Relaxed structures from a DFT study of these cases:
- the reaction Zr* + F* + Hhfac(g) → Zr(hfac)* + HF(g) at a top Zr atom (originally bonded to already come out onto the surface, 6.4 Å from its site, and has 6 F) on fluorinated monoclinic ZrO2(-111), with 18.0 F per nm²
- the reaction Zr(hfac)* + 3 F* → Zr vacancy + ZrF3(hfac)(g) at a top Zr atom (originally bonded to already come out onto the surface, 6.4 Å from its site, and has 6 F) on fluorinated monoclinic ZrO2(-111), with 18.0 F per nm²
- the reaction Zr* + 4 F* → Zr vacancy + ZrF4(g) at a top Zr atom (originally bonded to already come out onto the surface, 6.4 Å from its site, and has 6 F) on fluorinated monoclinic ZrO2(-111), with 18.0 F per nm²
- the reaction Zr* + 4 F* + Hhfac(g) → Zr vacancy + ZrF3(hfac)(g) + HF(g) at a top Zr atom (originally bonded to already come out onto the surface, 6.4 Å from its site, and has 6 F) on fluorinated monoclinic ZrO2(-111), with 18.0 F per nm²
- a top Zr atom (originally bonded to already come out onto the surface, 6.4 Å from its site, and has 6 F) carrying 1 hfac (the surface has 1 F fewer) on fluorinated monoclinic ZrO2(-111), with 18.0 F per nm²

They can include metastable forms and reference structures, such as a clean host or a free molecule. Learned potentials proposed many of the starting structures, and made any amorphous part.

A slab (C5F53HO50Zr36), relaxed in r2SCAN+rVV10 with the first 48 atoms held:
145
Lattice="11.9703 0 0 -4.9808 11.1149 0 0 0 30" pbc="T T F"
F 9.416 1.998 6.005
F 3.769 5.708 6.004
F -1.879 9.416 6
F 6.556 1.361 6.582
F 0.907 5.067 6.582
F 7.224 8.771 6.582
F 2.499 2.951 6.812
F 8.819 6.657 6.812
F 3.168 10.36 6.813
F -0.054 2.424 6.918
F 6.268 6.127 6.92
F 0.618 9.832 6.919
F 1.662 0.015 7.116
F 7.983 3.722 7.116
F 2.332 7.427 7.116
F 10.669 0.321 7.457
F 5.018 4.027 7.457
F -0.633 7.733 7.457
Zr 9.733 2.516 7.792
Zr 4.082 6.221 7.793
Zr -1.568 9.925 7.79
O 4.276 0.652 7.855
O -1.375 4.358 7.854
O 4.945 8.062 7.856
Zr 6.382 0.217 8.083
Zr 0.73 3.923 8.081
Zr 7.05 7.628 8.082
Zr 3.832 2.529 8.253
Zr -1.818 6.235 8.253
Zr 4.502 9.94 8.254
F 8.421 0.907 8.529
F 2.77 4.612 8.528
F -2.88 8.319 8.529
Zr 0.496 0.382 8.725
Zr 6.815 4.087 8.724
Zr 1.165 7.793 8.724
F 1.828 2.098 8.913
F 8.149 5.802 8.914
F 2.499 9.507 8.915
O 5.924 2.207 8.965
O 0.273 5.912 8.964
O 6.593 9.617 8.966
O -0.662 2.122 9.224
O 5.658 5.827 9.225
O 0.008 9.533 9.225
O 8.57 3.279 9.473
O 2.92 6.984 9.473
O -2.73 10.69 9.473
O 3.838 2.969 10.206
O -1.816 6.655 10.196
O 4.535 10.389 10.208
O 6.667 0.252 10.543
O 0.977 3.883 10.499
O 7.366 7.649 10.571
O 0.244 0.311 10.826
O 6.559 4 10.827
O 0.871 7.723 10.826
Zr 5.542 2.034 11.135
Zr -0.068 5.715 11.119
O 4.934 7.857 11.206
Zr 6.203 9.428 11.157
O 4.238 0.466 11.27
Zr -0.28 2.353 11.281
Zr 0.395 9.775 11.348
O -1.403 4.144 11.362
Zr 6.039 6.073 11.361
Zr 8.614 3.543 11.496
Zr -2.673 10.989 11.512
O 9.731 1.741 11.595
O 4.125 5.43 11.624
Zr 2.953 7.242 11.554
O -1.584 9.156 11.602
Zr 8.454 0.135 11.781
Zr 2.793 3.898 11.817
Zr -2.856 7.562 11.769
O 2.425 9.326 12.029
O 8.093 5.567 12.128
O 1.706 5.667 12.147
O 1.739 1.911 12.151
O 7.341 1.989 12.368
O -3.963 9.435 12.394
O 4.49 2.887 12.685
O -1.202 6.577 12.656
O 5.23 10.287 12.731
F -0.301 2.598 13.392
O 6.045 6.472 13.446
O 0.469 10.198 13.413
O 3.486 7.639 13.56
F 8.867 3.684 13.721
O -2.279 11.111 13.685
O -3.241 7.463 13.933
F 0.783 7.652 13.912
O 3.152 11.11 13.883
O 2.475 3.733 13.972
Zr 1.44 1.802 14.248
Zr 7.694 5.528 14.223
Zr 2.213 9.166 14.158
O 6.49 3.87 14.306
F 0.14 5.122 14.278
O 0.23 0.185 14.449
Zr -3.472 9.516 14.482
Zr 7.566 1.978 14.577
Zr -1.106 6.922 14.611
O 5.656 1.411 14.715
Zr 4.578 3.312 14.684
Zr 5.247 10.844 14.786
F 6.466 8.88 14.898
F 9.69 1.68 14.975
O -1.459 8.885 14.953
Zr 4.769 7.061 15.136
Zr -0.607 10.833 15.08
O 3.995 5.213 15.27
F 3.239 1.73 15.4
F -2.481 5.573 15.413
F 3.967 9.249 15.404
Zr 1.819 5.178 15.519
F 2.505 7.151 15.744
F 0.895 3.04 15.759
F 6.733 6.26 15.848
F 1.03 9.637 15.797
F -2.728 10.591 16.102
F 0.123 6.451 16.222
F 7.605 0.608 16.259
F 7.56 2.977 16.436
F 5.062 3.032 16.737
F 5.664 10.801 16.66
F 4.82 0.427 17.009
F 4.87 7.517 16.987
F 2.082 4.696 17.305
Zr 6.403 1.671 17.741
F -0.968 2.184 18.076
F 1.756 8.162 18.318
O 8.352 1.8 18.597
O 1.634 10.9 18.696
C 9.198 0.915 18.906
C 2.653 10.218 19.018
C 10.61 1.474 19.138
C 3.959 10.675 19.09
F 5.754 2.469 19.316
H 4.76 9.997 19.335
F 11.505 0.512 19.362
C 2.325 8.762 19.371
F 3.408 8.069 19.719
F 10.592 2.289 20.201
F 1.455 8.73 20.388

A slab (C5F53HO50Zr36), relaxed in r2SCAN+rVV10 with the first 48 atoms held:
145
Lattice="11.9703 0 0 -4.9808 11.1149 0 0 0 30" pbc="T T F"
F 9.416 1.998 6.005
F 3.769 5.708 6.004
F -1.879 9.416 6
F 6.556 1.361 6.582
F 0.907 5.067 6.582
F 7.224 8.771 6.582
F 2.499 2.951 6.812
F 8.819 6.657 6.812
F 3.168 10.36 6.813
F -0.054 2.424 6.918
F 6.268 6.127 6.92
F 0.618 9.832 6.919
F 1.662 0.015 7.116
F 7.983 3.722 7.116
F 2.332 7.427 7.116
F 10.669 0.321 7.457
F 5.018 4.027 7.457
F -0.633 7.733 7.457
Zr 9.733 2.516 7.792
Zr 4.082 6.221 7.793
Zr -1.568 9.925 7.79
O 4.276 0.652 7.855
O -1.375 4.358 7.854
O 4.945 8.062 7.856
Zr 6.382 0.217 8.083
Zr 0.73 3.923 8.081
Zr 7.05 7.628 8.082
Zr 3.832 2.529 8.253
Zr -1.818 6.235 8.253
Zr 4.502 9.94 8.254
F 8.421 0.907 8.529
F 2.77 4.612 8.528
F -2.88 8.319 8.529
Zr 0.496 0.382 8.725
Zr 6.815 4.087 8.724
Zr 1.165 7.793 8.724
F 1.828 2.098 8.913
F 8.149 5.802 8.914
F 2.499 9.507 8.915
O 5.924 2.207 8.965
O 0.273 5.912 8.964
O 6.593 9.617 8.966
O -0.662 2.122 9.224
O 5.658 5.827 9.225
O 0.008 9.533 9.225
O 8.57 3.279 9.473
O 2.92 6.984 9.473
O -2.73 10.69 9.473
O 3.829 2.959 10.216
O -1.807 6.645 10.204
O 4.529 10.394 10.197
O 6.646 0.243 10.502
O 0.993 3.902 10.518
O 7.345 7.65 10.524
O 0.229 0.295 10.832
O 6.548 4.003 10.832
O 0.888 7.717 10.836
Zr 5.538 2.029 11.11
Zr -0.075 5.718 11.137
Zr 6.219 9.419 11.128
O 4.927 7.866 11.248
O 4.245 0.469 11.323
Zr -0.27 2.345 11.294
Zr 6.03 6.065 11.322
Zr 0.382 9.776 11.348
O -1.381 4.144 11.378
Zr 8.618 3.56 11.548
Zr 2.951 7.227 11.535
Zr -2.687 10.974 11.542
O 9.727 1.738 11.604
O 4.082 5.425 11.566
O -1.58 9.146 11.575
Zr 8.427 0.163 11.743
Zr 2.757 3.879 11.832
Zr -2.861 7.562 11.764
O 2.443 9.341 12.026
O 1.765 1.896 12.117
O 8.086 5.614 12.065
O 1.689 5.667 12.244
O 7.287 1.962 12.32
O -3.979 9.378 12.366
O 4.524 2.956 12.728
O -1.153 6.63 12.689
O 5.166 10.326 12.686
F -0.271 2.489 13.396
O 5.996 6.322 13.403
O 0.46 10.096 13.431
O 3.455 7.599 13.579
O 8.764 3.7 13.675
O -2.285 11.044 13.671
O 8.121 0.067 13.939
O -3.236 7.403 13.916
O 2.381 3.705 14.012
F 0.899 7.496 14.111
Zr 2.204 9.214 14.129
Zr 7.739 5.452 14.172
Zr 1.466 1.678 14.315
F 0.028 5.032 14.341
O 0.214 0.033 14.365
Zr 7.766 2.135 14.52
F 6.242 8.77 14.488
O 6.48 3.819 14.633
Zr -3.515 9.427 14.558
F 5.686 1.363 14.667
Zr 4.531 3.369 14.669
Zr -1.161 6.877 14.671
Zr 5.259 10.792 14.651
F 9.817 1.614 15.024
Zr 4.848 7.101 15.012
O 4.036 5.26 15.123
O -1.47 8.833 15.055
Zr 1.852 5.47 15.209
Zr -0.669 10.731 15.195
F 3.375 1.754 15.335
F 3.944 9.311 15.38
F 9.446 5.557 15.484
F 6.709 6.243 15.784
F 1.158 9.704 15.805
F 0.696 2.329 15.921
F 2.743 7.206 15.932
F -2.725 10.788 16.005
F 0.182 6.495 16.219
F 7.668 2.049 16.428
F 7.871 8.678 16.366
F 5.855 10.449 16.641
F 1.972 4.481 16.783
F 4.981 3.093 16.912
F 5.223 7.882 16.862
F 4.652 0.201 16.97
F -2.158 7.11 17.788
Zr 6.557 9.017 18.108
C 5.23 3.329 18.324
H 7.833 3.997 18.45
C 5.797 4.775 18.428
F -2 5.017 18.352
O 4.966 5.66 18.399
C 7.229 4.891 18.504
C 7.855 6.096 18.626
F 6.032 2.363 18.697
C -2.588 6.171 18.667
O 7.299 7.254 18.747
F -4.102 10.226 18.737
F 4.061 3.201 18.891
F 5.16 9.38 19.326
F -2.171 6.546 19.878

A slab (C5F53HO50Zr36), relaxed in r2SCAN+rVV10 with the first 48 atoms held:
145
Lattice="11.9703 0 0 -4.9808 11.1149 0 0 0 30" pbc="T T F"
F 9.416 1.998 6.005
F 3.769 5.708 6.004
F -1.879 9.416 6
F 6.556 1.361 6.582
F 0.907 5.067 6.582
F 7.224 8.771 6.582
F 2.499 2.951 6.812
F 8.819 6.657 6.812
F 3.168 10.36 6.813
F -0.054 2.424 6.918
F 6.268 6.127 6.92
F 0.618 9.832 6.919
F 1.662 0.015 7.116
F 7.983 3.722 7.116
F 2.332 7.427 7.116
F 10.669 0.321 7.457
F 5.018 4.027 7.457
F -0.633 7.733 7.457
Zr 9.733 2.516 7.792
Zr 4.082 6.221 7.793
Zr -1.568 9.925 7.79
O 4.276 0.652 7.855
O -1.375 4.358 7.854
O 4.945 8.062 7.856
Zr 6.382 0.217 8.083
Zr 0.73 3.923 8.081
Zr 7.05 7.628 8.082
Zr 3.832 2.529 8.253
Zr -1.818 6.235 8.253
Zr 4.502 9.94 8.254
F 8.421 0.907 8.529
F 2.77 4.612 8.528
F -2.88 8.319 8.529
Zr 0.496 0.382 8.725
Zr 6.815 4.087 8.724
Zr 1.165 7.793 8.724
F 1.828 2.098 8.913
F 8.149 5.802 8.914
F 2.499 9.507 8.915
O 5.924 2.207 8.965
O 0.273 5.912 8.964
O 6.593 9.617 8.966
O -0.662 2.122 9.224
O 5.658 5.827 9.225
O 0.008 9.533 9.225
O 8.57 3.279 9.473
O 2.92 6.984 9.473
O -2.73 10.69 9.473
O 3.828 2.952 10.214
O -1.812 6.653 10.202
O 4.528 10.389 10.203
O 6.65 0.239 10.506
O 0.986 3.88 10.514
O 7.352 7.655 10.533
O 0.239 0.301 10.833
O 6.551 4 10.831
O 0.879 7.727 10.832
Zr 5.546 2.023 11.104
Zr -0.079 5.714 11.128
Zr 6.22 9.42 11.131
O 4.238 0.47 11.316
Zr -0.284 2.346 11.286
Zr 6.03 6.065 11.327
O 4.937 7.866 11.255
O -1.388 4.138 11.368
Zr 0.384 9.778 11.355
Zr 2.944 7.231 11.535
Zr -2.682 10.962 11.541
O 9.721 1.736 11.595
Zr 8.612 3.558 11.55
O 4.089 5.427 11.556
O -1.582 9.146 11.595
Zr 8.428 0.154 11.757
Zr 2.772 3.899 11.821
Zr -2.866 7.56 11.775
O 2.438 9.341 12.032
O 8.074 5.616 12.076
O 1.757 1.891 12.158
O 1.694 5.672 12.168
O 7.293 1.953 12.33
O -3.989 9.391 12.391
O 4.56 2.955 12.707
O -1.18 6.592 12.681
O 5.193 10.344 12.696
F -0.288 2.49 13.404
O 5.955 6.255 13.424
O 0.467 10.155 13.43
O 3.479 7.612 13.563
O 8.78 3.695 13.675
O -2.311 11.062 13.687
O -3.241 7.405 13.923
O 8.136 0.05 13.955
O 2.457 3.715 13.965
F 0.815 7.595 14.029
Zr 2.18 9.181 14.138
Zr 7.749 5.453 14.183
Zr 1.464 1.707 14.258
F 0.105 5.056 14.312
O 0.211 0.09 14.498
Zr 7.799 2.125 14.529
F 6.212 8.758 14.509
Zr 4.579 3.329 14.649
Zr -3.519 9.427 14.586
F 5.703 1.368 14.691
O 6.515 3.805 14.661
Zr -1.118 6.869 14.653
Zr 5.235 10.736 14.675
F 9.842 1.583 15.034
Zr 4.778 7.011 15.018
O -1.476 8.827 15.043
Zr -0.667 10.725 15.201
F 3.361 1.753 15.329
O 4.017 5.159 15.276
F 3.883 9.27 15.416
Zr 1.81 5.139 15.524
F 9.479 5.547 15.466
F 0.932 2.929 15.77
F 6.711 6.244 15.783
F 2.621 7.06 15.835
F 1.13 9.667 15.814
F -2.688 10.753 16.045
F 0.176 6.393 16.243
F 7.71 2.031 16.437
F 7.841 8.682 16.381
F 5.779 10.394 16.681
F 5.017 3.035 16.931
F 5.152 7.807 16.863
F 4.682 0.22 16.963
F 2.116 4.58 17.278
F -2.148 7.11 17.75
Zr 6.492 8.941 18.117
C 5.286 3.269 18.33
F -1.952 5.016 18.303
H 7.89 3.961 18.406
C 5.843 4.719 18.442
C 7.278 4.848 18.48
O 5.011 5.602 18.462
C 7.889 6.059 18.601
C -2.556 6.16 18.628
F 6.107 2.313 18.693
O 7.316 7.209 18.734
F -4.221 10.201 18.758
F 4.13 3.127 18.923
F 5.094 9.245 19.348
F -2.133 6.536 19.836
